Relaxed structures from a DFT study of the coherent interface of C54 TiSi2(001) with O-terminated α-quartz SiO2(0001)

They can include metastable forms and reference structures, such as a clean host or a free molecule. Learned potentials proposed many of the starting structures, and made any amorphous part.

A slab (O36Si41Ti13), relaxed in r2SCAN with the first 9 atoms held:
90
Lattice="7.1153 4.1324 0 -7.1577 4.1324 0 0 0 30.4796" pbc="T T F"
Si -4.712 3.306 23.313
Si 0.046 3.306 23.313
Si 4.804 3.306 23.313
O -4.212 4.648 23.952
O 0.546 4.648 23.952
O 5.304 4.648 23.952
O -0.011 2.223 24.48
O -2.411 6.355 24.48
O 2.346 6.355 24.48
Ti 1.158 1.514 6.018
Si 3.582 2.793 6.008
Si 1.173 4.127 6.043
Si -3.607 4.351 6.015
Ti -1.181 5.632 6.023
Ti 3.554 5.649 6.046
Si 1.218 7.167 6.039
Si -1.188 3.036 6.09
Si 5.863 4.114 6.054
Ti -1.214 1.507 8.142
Si -3.543 2.927 8.143
Si 3.525 4.214 8.128
Ti 1.192 5.636 8.111
Si 1.207 2.899 8.176
Si -6.01 4.266 8.163
Si -1.261 4.274 8.211
Ti -3.593 5.639 8.244
Si -1.177 7.019 8.165
Si -0.005 0.846 10.295
Si 2.349 2.271 10.327
Ti -4.763 3.572 10.269
Ti -0.044 3.551 10.31
Ti 4.751 3.588 10.296
Si 2.391 4.965 10.301
Si -0.018 6.287 10.257
Si -2.423 2.183 10.353
Si -2.392 4.982 10.444
Si -4.939 5.011 12.3
Si 0.071 5.015 12.379
Si 4.577 4.968 12.437
Si 2.335 6.256 12.374
Ti 0.059 7.679 12.391
Si 0.096 2.171 12.515
Si -2.196 6.462 12.483
Ti -2.365 3.618 12.645
Ti 2.344 3.553 12.646
Si -3.547 5.472 13.985
Si -1.057 1.024 14.189
O 2.121 3.698 14.642
Ti 0.113 4.019 14.638
O -0.11 7.995 14.61
O -1.888 3.769 14.799
O -4.051 5.643 15.535
O 0.329 5.602 15.459
O -1.771 1.391 15.61
Si 2.394 2.889 16.044
Si -0.096 7.053 15.997
Si -2.319 2.85 16.103
O -3.863 2.805 16.475
O 0.821 2.783 16.514
O -1.58 6.975 16.574
O 0.895 7.681 17.081
O 3.23 3.59 17.2
O -1.491 3.432 17.344
Si -4.765 3.3 17.765
Si 0.003 3.245 17.925
Si 4.711 3.34 17.864
O 0.559 4.644 18.418
O -4.229 4.682 18.364
O 5.27 4.718 18.443
O 2.375 6.328 18.917
O 0.126 2.114 19.023
O -2.418 6.346 18.987
Si -3.319 5.168 19.648
Si -0.879 1.019 19.699
Si 1.5 5.18 19.66
O -2.365 3.995 20.172
O 2.448 4.001 20.174
O -0.011 8.068 20.177
O -4.255 5.699 20.822
O 0.572 5.694 20.846
O -1.782 1.598 20.869
Si -2.353 2.993 21.482
Si 2.402 2.973 21.468
Si 0.004 7.075 21.489
O -3.844 2.774 22.005
O 0.908 2.79 21.996
O -1.487 6.878 22.018
O 3.343 3.526 22.62
O -1.418 3.561 22.631
O 0.938 7.664 22.628

A slab (O36Si43Ti14), relaxed in r2SCAN with the first 9 atoms held:
93
Lattice="7.1153 4.1324 0 -7.1577 4.1324 0 0 0 30.4796" pbc="T T F"
Si -4.846 4.959 23.313
Si -0.088 4.959 23.313
Si 4.669 4.959 23.313
O -5.346 3.617 23.952
O -0.588 3.617 23.952
O 4.169 3.617 23.952
O -2.389 1.909 24.48
O 2.369 1.909 24.48
O -0.031 6.042 24.48
Si -2.63 3.495 5.104
Ti -5.024 4.82 5.128
Ti -0.207 4.811 5.129
Si -2.6 6.104 5.1
Si -0.325 7.419 5.145
Si -0.226 2.214 5.171
Si 2.147 3.287 5.165
Ti 4.523 4.82 5.163
Si 2.202 6.361 5.151
Ti -0.234 0.681 7.225
Si 4.507 3.381 7.242
Ti 2.156 4.825 7.215
Si -2.568 2.112 7.26
Si 2.183 2.063 7.28
Si -5.043 3.431 7.277
Si -0.27 3.443 7.295
Ti -2.617 4.81 7.315
Si -0.204 6.206 7.266
Si -1.454 1.317 9.437
Ti -3.794 2.745 9.393
Ti 0.963 2.765 9.395
Si -6.153 4.191 9.417
Si 3.388 4.154 9.39
Si -3.878 5.482 9.436
Si 0.922 5.495 9.398
Ti -1.426 6.88 9.392
Si -1.347 4.169 9.477
Si 0.679 1.399 11.549
Si -3.573 4.108 11.515
Si 1.27 4.201 11.534
Si 3.406 5.41 11.529
Ti -1.443 2.711 11.598
Ti 3.31 2.708 11.571
Si 5.679 4.078 11.632
Si -1.625 5.583 11.56
Ti 1.009 6.931 11.56
Si -4.975 4.839 13.152
Si -0.114 5.039 13.191
Ti 1.261 2.977 13.809
Ti 4.292 3.742 13.965
Si -1.543 2.974 14.076
Si 0.854 7.175 14.158
O 2.521 4.198 14.715
O -0.318 8.058 14.936
O -2.454 3.9 15.036
O -0.324 2.357 15.123
O -2.675 6.506 15.127
O 1.79 6.609 15.369
Si -0.013 0.997 16.029
Si -2.334 5.201 16.021
Si 2.38 5.248 16
O 1.498 1.232 16.488
O -0.832 5.393 16.547
O 3.89 5.453 16.504
O 1.489 4.634 17.173
O -0.918 0.723 17.295
O -3.285 4.904 17.265
Si 0.024 4.911 17.849
Si -4.784 4.995 17.843
Si 4.695 5.005 17.879
O -0.568 3.543 18.417
O -5.298 3.593 18.409
O 4.151 3.605 18.405
O -2.511 1.99 19.003
O 2.249 1.99 18.964
O 0.006 6.04 18.971
Si -1.524 3.095 19.678
Si 3.211 3.102 19.66
Si 0.879 7.221 19.663
O -0.05 0.121 20.172
O -2.436 4.302 20.181
O 2.289 4.299 20.179
O -0.611 2.527 20.85
O 4.141 2.557 20.832
O 1.794 6.709 20.861
Si -0.05 1.135 21.474
Si -2.447 5.31 21.48
Si 2.315 5.303 21.484
O 1.44 1.351 22.005
O -0.956 5.511 22.014
O 3.809 5.491 22.007
O -0.983 0.574 22.63
O -3.38 4.736 22.631
O 1.377 4.732 22.631

A slab (O36Si43Ti14), relaxed in r2SCAN with the first 9 atoms held:
93
Lattice="7.1153 4.1324 0 -7.1577 4.1324 0 0 0 30.4796" pbc="T T F"
Si -4.712 3.306 23.313
Si 0.046 3.306 23.313
Si 4.804 3.306 23.313
O -4.212 4.648 23.952
O 0.546 4.648 23.952
O 5.304 4.648 23.952
O -0.011 2.223 24.48
O -2.411 6.355 24.48
O 2.346 6.355 24.48
Si 0.403 0.692 5.01
Ti -4.347 3.519 5.044
Ti 5.102 3.528 5.05
Si -1.913 5.036 5.036
Si 0.338 6.373 4.991
Si -2.012 2 5.092
Si 2.691 1.97 5.064
Ti 0.375 3.511 5.058
Si 2.729 5.065 5.09
Ti -1.981 3.53 7.145
Ti 2.749 3.504 7.122
Si 0.404 4.946 7.14
Si 0.361 2.088 7.163
Si -4.338 4.909 7.197
Si 5.163 4.901 7.216
Si -2.06 6.254 7.165
Si 2.722 6.277 7.203
Ti 0.351 7.658 7.223
Ti 1.582 1.472 9.319
Si 3.991 2.847 9.327
Si -0.742 2.863 9.329
Si 1.505 4.162 9.284
Ti -0.816 5.582 9.272
Ti 3.94 5.597 9.332
Si 1.628 7.005 9.321
Si -3.209 4.183 9.374
Si 6.264 4.183 9.377
Si 3.57 4.131 11.34
Si -5.755 4.218 11.447
Ti 1.557 5.614 11.417
Si -0.622 6.884 11.406
Si -2.83 2.895 11.494
Si -0.706 4.182 11.452
Ti -0.753 1.441 11.553
Ti -3.205 5.573 11.583
Si 1.487 2.873 11.665
Si 5.016 3.446 12.957
Si -4.365 3.421 13.124
Ti 1.528 1.316 13.737
Si 1.325 5.495 13.89
Si -1.146 1.192 14.051
Ti -2.726 5.732 14.57
O 2.174 4.571 14.937
O 0.178 6.108 14.911
O 0.09 0.411 14.981
O -2.008 4.175 15.082
O 2.7 2.079 15.18
O -2.103 1.636 15.295
Si -0.139 7.322 15.924
Si 2.19 3.402 16.042
Si -2.431 2.993 16.115
O -1.704 7.029 16.338
O -3.995 2.948 16.486
O 0.732 2.997 16.553
O 3.2 3.702 17.234
O 0.74 7.514 17.228
O -1.63 3.273 17.469
Si -4.862 3.284 17.836
Si 4.678 3.341 17.79
Si -0.091 3.279 17.955
O 5.39 4.635 18.361
O -4.36 4.677 18.428
O 0.412 4.688 18.504
O -2.437 6.266 18.818
O 2.362 6.273 18.936
O 0.143 2.119 19.021
Si -3.34 5.162 19.624
Si -0.849 1.006 19.67
Si 1.444 5.165 19.693
O -2.377 3.999 20.149
O 2.406 3.98 20.163
O 0.014 8.072 20.197
O -1.829 1.584 20.783
O -4.189 5.734 20.837
O 0.585 5.699 20.918
Si -2.364 2.977 21.449
Si 2.407 2.983 21.479
Si 0.007 7.09 21.518
O -3.853 2.78 21.993
O 0.921 2.767 22.011
O -1.494 6.891 22.01
O -1.408 3.525 22.591
O 3.345 3.558 22.621
O 0.93 7.688 22.657

A slab (O36Si43Ti14), relaxed in r2SCAN with the first 9 atoms held:
93
Lattice="7.1153 4.1324 0 -7.1577 4.1324 0 0 0 30.4796" pbc="T T F"
Si -4.712 3.306 23.313
Si 0.046 3.306 23.313
Si 4.804 3.306 23.313
O -4.212 4.648 23.952
O 0.546 4.648 23.952
O 5.304 4.648 23.952
O -0.011 2.223 24.48
O -2.411 6.355 24.48
O 2.346 6.355 24.48
Si 0.427 0.674 5.011
Si -1.877 5.01 5.049
Si 0.371 6.371 4.979
Si 2.721 1.941 5.066
Si -1.959 2.001 5.094
Ti -4.316 3.506 5.056
Ti 0.412 3.494 5.072
Ti 5.128 3.504 5.067
Si 2.775 5.058 5.092
Ti 2.786 3.482 7.109
Si 0.394 4.949 7.13
Si 0.407 2.086 7.182
Ti -1.951 3.521 7.167
Si -4.301 4.892 7.21
Si 5.174 4.893 7.209
Si -2.017 6.23 7.195
Si 2.757 6.271 7.216
Ti 0.384 7.644 7.225
Si 1.638 4.34 9.157
Ti 1.629 1.486 9.335
Si -0.822 2.701 9.268
Si 4.034 2.85 9.341
Si 6.269 4.17 9.335
Ti -0.793 5.537 9.34
Si 1.651 7.031 9.327
Si -3.175 4.154 9.413
Ti 3.949 5.556 9.388
Si 0.723 3.317 11.027
Si 3.282 3.901 11.427
Si -5.738 4.191 11.431
Si -0.672 7.006 11.36
Si -2.803 2.92 11.535
Ti 1.535 5.698 11.463
Ti -0.772 1.386 11.552
Ti -3.085 5.572 11.568
Si -0.808 4.7 12.195
Si 5.006 3.635 12.945
Ti 1.797 1.982 13
Si -4.342 3.609 13.166
Si 1.39 5.711 13.963
Si -0.946 1.371 14.086
Ti -2.749 5.876 14.525
O 2.63 2.294 14.896
O 0.165 6.287 14.882
O 2.166 4.767 15.031
O 0.053 0.567 15.122
O -2.094 1.888 15.124
O -2.07 4.421 15.287
Si 2.142 3.461 15.974
Si -0.171 7.454 15.951
Si -2.462 3.096 16.133
O -1.74 7.101 16.321
O -4.021 2.966 16.5
O 0.692 3.049 16.499
O 3.146 3.608 17.203
O 0.7 7.505 17.277
O -1.649 3.22 17.501
Si 4.632 3.326 17.78
Si -4.895 3.276 17.852
Si -0.096 3.254 17.934
O 5.315 4.625 18.382
O 0.392 4.649 18.529
O -4.385 4.658 18.461
O -2.449 6.244 18.799
O 2.349 6.246 18.931
O 0.151 2.061 18.965
Si -3.345 5.152 19.629
Si -0.865 0.989 19.651
Si 1.433 5.143 19.696
O -2.374 3.999 20.158
O 2.407 3.967 20.167
O -0.007 8.051 20.185
O -1.804 1.591 20.788
O -4.175 5.729 20.854
O 0.588 5.687 20.928
Si -2.357 2.976 21.451
Si 2.411 2.977 21.483
Si 0.006 7.083 21.512
O -3.844 2.773 22.002
O 0.923 2.764 22.016
O -1.492 6.886 22.018
O -1.409 3.528 22.601
O 3.343 3.559 22.629
O 0.934 7.689 22.647

A periodic cell (O36Si53Ti19), relaxed in r2SCAN with the first 18 atoms held:
108
Lattice="7.1153 4.1324 0 -7.1577 4.1324 0 -1.769 0.4366 24.2586" pbc="T T T"
Ti -3.73 2.656 0.638
Ti 1.029 2.658 0.634
Ti -1.368 6.796 0.633
Si -3.811 5.605 0.844
Si -1.422 1.471 0.861
Si 0.935 5.606 0.854
Si -5.928 4.084 1.047
Si -1.172 4.086 1.049
Si 3.59 4.079 1.043
Si -2.284 0.858 22.432
Si -4.676 4.954 22.42
Si 0.068 4.98 22.426
O -5.15 3.595 23.117
O -0.385 3.609 23.115
O -2.787 7.751 23.114
O -2.396 1.996 23.614
O -4.781 6.104 23.593
O -0.05 6.122 23.602
Ti -0.174 0.674 2.995
Si -2.571 2.072 3.049
Si 2.189 2.067 3.044
Ti -2.574 4.806 2.997
Ti 2.185 4.805 2.989
Si -0.212 6.202 3.046
Si -4.948 3.383 3.075
Si -0.19 3.381 3.079
Si 4.566 3.38 3.076
Si -0.151 2.055 5.19
Si -2.597 3.413 5.175
Si 2.164 3.413 5.159
Ti -4.952 4.803 5.185
Ti -0.198 4.805 5.188
Ti 4.564 4.802 5.185
Si -2.545 6.181 5.194
Si 2.213 6.181 5.178
Si -0.248 7.549 5.166
Si 0.978 1.333 7.305
Ti -1.381 2.725 7.332
Ti 3.373 2.74 7.317
Si -3.73 4.148 7.313
Si 1.028 4.119 7.295
Si 5.787 4.134 7.321
Si -1.413 5.471 7.323
Si 3.333 5.475 7.301
Ti 0.985 6.868 7.298
Ti -3.698 2.724 9.431
Ti 0.973 2.727 9.431
Si -6.132 4.116 9.438
Si -3.805 5.496 9.445
Si 0.986 5.466 9.397
Si -1.386 1.323 9.496
Si -1.367 4.126 9.476
Si 3.393 4.144 9.452
Ti -1.403 6.865 9.459
Si -4.977 3.342 11.451
Si -0.074 6.07 11.474
Si 2.127 1.998 11.557
Si -0.175 3.525 11.575
Si 4.509 3.454 11.562
Ti -2.648 4.796 11.584
Si -2.596 1.877 11.663
Ti -7.249 4.745 11.715
Ti 2.165 4.759 11.669
Si -1.551 3.058 13.34
Si 3.194 2.921 13.445
Ti -4.968 4.491 13.553
O -6.967 4.653 13.735
O 2.445 4.441 13.805
O -2.495 4.428 13.888
O -4.973 2.85 14.587
O -2.923 6.886 14.746
O -0.815 2.66 14.765
Si 2.469 5.519 15.095
Si -0.054 1.278 15.153
Si -2.373 5.445 15.222
O -0.876 5.549 15.738
O 3.945 5.493 15.737
O -5.683 5.572 15.726
O 1.52 4.875 16.249
O -0.839 0.506 16.323
O -3.3 4.811 16.378
Si 0.075 5.014 16.938
Si 4.814 4.936 16.966
Si -4.78 5.026 16.989
O -0.436 3.606 17.53
O -5.307 3.633 17.565
O 4.248 3.573 17.593
O -2.248 1.885 18.161
O 0.037 6.031 18.188
O -4.802 6.082 18.198
Si -1.345 3.074 18.768
Si 3.33 3.075 18.827
Si 0.937 7.211 18.814
O -7.142 4.206 19.432
O -2.316 4.211 19.372
O 2.403 4.243 19.422
O -5.19 2.576 19.983
O -0.394 2.567 19.968
O -2.876 6.654 19.999
Si -7.051 5.311 20.618
Si -2.297 5.275 20.6
Si 2.461 5.329 20.624
O -5.54 5.456 21.143
O -0.797 5.47 21.144
O -3.147 1.359 21.154
O -3.172 4.792 21.862
O -7.93 4.875 21.891
O 1.582 4.865 21.887

A slab (O36Si53Ti19), relaxed in r2SCAN with the first 18 atoms held:
108
Lattice="7.1153 4.1324 0 -7.1577 4.1324 0 0 0 37.077" pbc="T T F"
Si -4.676 4.954 15.185
Si 0.068 4.98 15.191
Si 4.831 4.99 15.197
O -5.15 3.595 15.883
O -0.385 3.609 15.881
O 4.371 3.618 15.88
O -2.396 1.996 16.379
O 2.376 1.972 16.359
O -0.05 6.122 16.367
Ti -0.74 3.095 17.658
Ti 4.021 3.1 17.657
Ti 1.616 7.225 17.662
Si -3.191 1.908 17.885
Si 1.577 1.91 17.868
Si -0.834 6.043 17.878
Si -0.539 0.388 18.071
Si -2.941 4.523 18.073
Si 1.821 4.516 18.067
O -0.462 1.634 6.5
O -2.868 5.769 6.505
O 1.914 5.769 6.497
O -0.685 2.893 7.485
O 4.074 2.898 7.489
O 1.687 7.03 7.481
Si -0.059 1.507 8.06
Si -2.46 5.644 8.063
Si 2.306 5.644 8.06
O 1.448 1.468 8.573
O -0.951 5.601 8.573
O 3.81 5.602 8.583
O -0.909 0.633 9.118
O -3.312 4.774 9.124
O 1.448 4.772 9.113
Si -4.788 4.984 9.738
Si -0.027 4.981 9.733
Si 4.733 4.978 9.741
O -5.325 3.571 10.303
O -0.558 3.565 10.295
O 4.194 3.566 10.306
O -2.346 1.844 11.016
O 2.395 1.854 11.011
O 0.003 5.979 11.009
Si -1.417 3.037 11.565
Si 3.328 3.04 11.572
Si 0.927 7.172 11.569
O 0.028 0.052 12.201
O -2.356 4.187 12.189
O 2.398 4.193 12.203
O -0.419 2.546 12.738
O 4.319 2.538 12.746
O 1.924 6.679 12.742
Si 0.103 1.162 13.375
Si -2.299 5.289 13.37
Si 2.457 5.301 13.379
O 1.609 1.32 13.92
O -0.798 5.472 13.92
O 3.958 5.484 13.931
O -0.772 0.735 14.664
O -3.165 4.828 14.653
O 1.583 4.859 14.663
Ti -4.344 5.243 20.021
Ti 0.414 5.241 20.017
Ti 5.173 5.242 20.021
Si -4.337 2.506 20.078
Si 0.421 2.503 20.07
Si -1.961 3.816 20.102
Si 2.797 3.82 20.105
Si -1.981 6.639 20.074
Si 0.398 7.95 20.101
Ti 0.445 1.104 22.213
Si -1.913 2.483 22.21
Si 2.847 2.488 22.217
Si -4.371 3.848 22.195
Si 0.398 3.848 22.185
Si 5.145 3.855 22.192
Ti -1.967 5.242 22.214
Ti 2.794 5.241 22.22
Si 0.447 6.617 22.211
Si -0.797 1.751 24.323
Ti -3.144 3.18 24.335
Ti 1.608 3.161 24.338
Si -0.732 4.568 24.312
Si 4.019 4.566 24.346
Ti -0.787 7.297 24.327
Si -5.493 4.558 24.359
Si -3.195 5.906 24.357
Si 1.573 5.927 24.36
Ti -0.795 3.181 26.418
Si -0.788 5.889 26.444
Si -0.679 0.402 26.453
Si 1.634 1.781 26.498
Ti 4.015 3.169 26.497
Si -3.142 4.557 26.523
Si 1.629 4.55 26.461
Si 3.939 5.936 26.455
Ti 1.605 7.308 26.562
Ti -1.915 1.149 28.5
Si 0.36 2.487 28.455
Si -1.927 4.002 28.596
Si 2.778 3.958 28.574
Ti 0.45 5.203 28.621
Si -1.777 6.569 28.568
Ti -4.372 5.263 28.714
Si 2.829 6.477 28.691
Si 0.32 7.984 28.79
Si -2.764 2.81 30.429
Si 1.569 3.127 30.378
Ti -0.309 1.47 30.559

A slab (O36Si53Ti19, net moment 0.8 μB), relaxed in r2SCAN with the first 18 atoms held:
108
Lattice="7.1153 4.1324 0 -7.1577 4.1324 0 0 0 37.077" pbc="T T F"
Si -4.676 4.954 15.185
Si 0.068 4.98 15.191
Si 4.831 4.99 15.197
O -5.15 3.595 15.883
O -0.385 3.609 15.881
O 4.371 3.618 15.88
O -2.396 1.996 16.379
O 2.376 1.972 16.359
O -0.05 6.122 16.367
Ti -0.74 3.095 17.658
Ti 4.021 3.1 17.657
Ti 1.616 7.225 17.662
Si -3.191 1.908 17.885
Si 1.577 1.91 17.868
Si -0.834 6.043 17.878
Si -0.539 0.388 18.071
Si -2.941 4.523 18.073
Si 1.821 4.516 18.067
O -0.458 1.626 6.516
O -2.866 5.763 6.52
O 1.909 5.773 6.518
O -0.681 2.888 7.498
O 4.081 2.895 7.502
O 1.689 7.033 7.504
Si -0.054 1.505 8.076
Si -2.457 5.64 8.078
Si 2.309 5.645 8.079
O 1.453 1.469 8.589
O -0.947 5.591 8.583
O 3.816 5.597 8.592
O -0.903 0.634 9.139
O -3.308 4.776 9.145
O 1.455 4.777 9.138
Si -0.024 4.981 9.749
Si -4.786 4.985 9.756
Si 4.736 4.979 9.756
O -5.324 3.573 10.319
O -0.553 3.564 10.312
O 4.197 3.567 10.321
O -2.351 1.849 11.028
O 2.393 1.856 11.028
O -0.003 5.984 11.022
Si -1.42 3.041 11.577
Si 3.326 3.044 11.584
Si 0.923 7.175 11.581
O 0.022 0.058 12.207
O -2.359 4.195 12.194
O 2.393 4.199 12.208
O 4.315 2.546 12.762
O -0.425 2.551 12.754
O 1.918 6.684 12.757
Si 0.102 1.165 13.383
Si -2.299 5.294 13.377
Si 2.456 5.304 13.386
O 1.611 1.322 13.92
O -0.795 5.475 13.92
O 3.96 5.486 13.931
O -0.769 0.734 14.672
O -3.162 4.828 14.66
O 1.585 4.858 14.671
Ti -4.344 5.242 20.021
Ti 0.414 5.241 20.017
Ti 5.173 5.242 20.021
Si -4.337 2.506 20.078
Si 0.422 2.503 20.07
Si -1.961 3.816 20.102
Si 2.797 3.82 20.105
Si -1.981 6.639 20.074
Si 0.398 7.95 20.101
Ti 0.445 1.104 22.213
Si -1.914 2.483 22.21
Si 2.847 2.487 22.217
Si -4.372 3.848 22.196
Si 0.398 3.847 22.185
Si 5.146 3.854 22.191
Ti -1.967 5.241 22.214
Ti 2.793 5.241 22.22
Si 0.447 6.617 22.211
Si -0.797 1.753 24.324
Ti -3.143 3.18 24.336
Ti 1.609 3.161 24.338
Si -0.731 4.568 24.314
Si 4.02 4.566 24.344
Ti -0.787 7.297 24.327
Si -5.491 4.56 24.361
Si -3.194 5.905 24.356
Si 1.571 5.926 24.359
Ti -0.792 3.182 26.421
Si -0.788 5.892 26.442
Si -0.68 0.405 26.452
Si 1.634 1.783 26.503
Ti 4.015 3.17 26.494
Si 1.635 4.547 26.461
Si -3.14 4.557 26.525
Si 3.94 5.935 26.456
Ti 1.607 7.308 26.56
Ti -1.906 1.149 28.514
Si 0.36 2.497 28.464
Si -1.918 4.012 28.601
Si 2.783 3.955 28.578
Ti 0.455 5.207 28.613
Si -1.775 6.578 28.567
Ti -4.367 5.259 28.717
Si 2.836 6.479 28.683
Si 0.334 7.978 28.777
Si -2.779 2.835 30.426
Si 1.572 3.13 30.383
Ti -0.317 1.451 30.558

A slab (O36Si53Ti19), relaxed in r2SCAN with the first 18 atoms held:
108
Lattice="7.1153 4.1324 0 -7.1577 4.1324 0 0 0 35.303" pbc="T T F"
Si -4.676 4.954 17.469
Si 0.068 4.98 17.475
Si 4.831 4.99 17.481
O -5.15 3.595 18.166
O -0.385 3.609 18.164
O 4.371 3.618 18.163
O 2.376 1.972 18.643
O -2.396 1.996 18.663
O -0.05 6.122 18.651
Ti -0.74 3.095 19.942
Ti 4.021 3.1 19.941
Ti 1.616 7.225 19.946
Si -3.191 1.908 20.169
Si 1.577 1.91 20.152
Si -0.834 6.043 20.162
Si -0.539 0.388 20.354
Si -2.941 4.523 20.357
Si 1.821 4.516 20.35
Si -4.088 3.346 5.913
Si 0.781 6.846 6.095
Si -0.077 4.583 6.34
Si 4.094 3.521 6.467
Si -2.507 1.806 6.572
Si 1.064 2.559 6.869
Ti -2.551 5.136 6.877
Ti -0.519 0.447 7.056
Ti 2.252 5.137 7.419
Si -1.104 3.102 8.131
Ti -5.195 4.108 8.209
Si 3.042 2.662 8.401
O -2.207 4.348 8.815
O 0.049 0.231 8.9
O 2.172 6.511 9.147
O 2.34 4.079 9.179
O 4.109 2.492 9.722
O -0.58 2.654 9.681
Si 0.01 1.24 10.192
Si -2.339 5.271 10.194
Si 2.49 5.331 10.224
O 1.572 1.277 10.666
O -0.89 5.545 10.812
O 3.964 5.527 10.811
O -3.254 4.553 11.329
O -0.79 0.63 11.443
O 1.527 5.026 11.467
Si -4.699 4.925 11.964
Si 4.848 4.988 12.053
Si 0.027 5.059 12.05
O -5.317 3.593 12.6
O -0.434 3.623 12.612
O 4.294 3.604 12.631
O 2.467 1.909 13.122
O -2.27 1.919 13.256
O -0.058 6.082 13.289
Si 3.356 3.061 13.832
Si -1.348 3.097 13.85
Si 0.924 7.221 13.871
O -2.324 4.234 14.432
O 2.397 4.203 14.441
O 0.042 0.119 14.478
O 4.281 2.532 15.037
O -0.395 2.596 15.048
O 1.919 6.678 15.015
Si 2.457 5.293 15.65
Si 0.112 1.203 15.681
Si -2.298 5.297 15.659
O 1.628 1.337 16.191
O -0.799 5.489 16.201
O 3.962 5.465 16.192
O -0.769 0.748 16.944
O -3.17 4.802 16.916
O 1.573 4.842 16.914
Si 0.421 2.499 22.348
Ti -4.345 5.245 22.297
Ti 0.413 5.24 22.297
Ti 5.17 5.236 22.299
Si 2.772 6.632 22.349
Si -1.954 3.82 22.379
Si 2.795 3.813 22.388
Si -1.98 6.64 22.359
Si 0.398 7.948 22.382
Si -4.377 3.846 24.448
Ti 0.429 1.105 24.489
Si -1.92 2.489 24.466
Si 2.847 2.495 24.506
Si 0.404 3.836 24.469
Si 5.131 3.842 24.485
Ti -1.974 5.234 24.497
Ti 2.79 5.243 24.497
Si 0.415 6.633 24.49
Si -0.8 1.798 26.6
Ti -3.152 3.172 26.593
Si -5.502 4.544 26.601
Si -0.74 4.559 26.616
Si 1.554 5.917 26.619
Ti 1.622 3.176 26.669
Si 4.001 4.599 26.651
Si -3.19 5.876 26.65
Ti -0.814 7.297 26.672
Si -0.762 0.574 28.714
Si 1.611 1.641 28.722
Ti 3.989 3.169 28.738
Si 1.671 4.703 28.739
Si -0.847 5.77 28.746
Si -3.164 1.884 28.815
Ti -0.741 3.17 28.759
Si -3.139 4.475 28.801
Ti 1.556 7.306 28.764
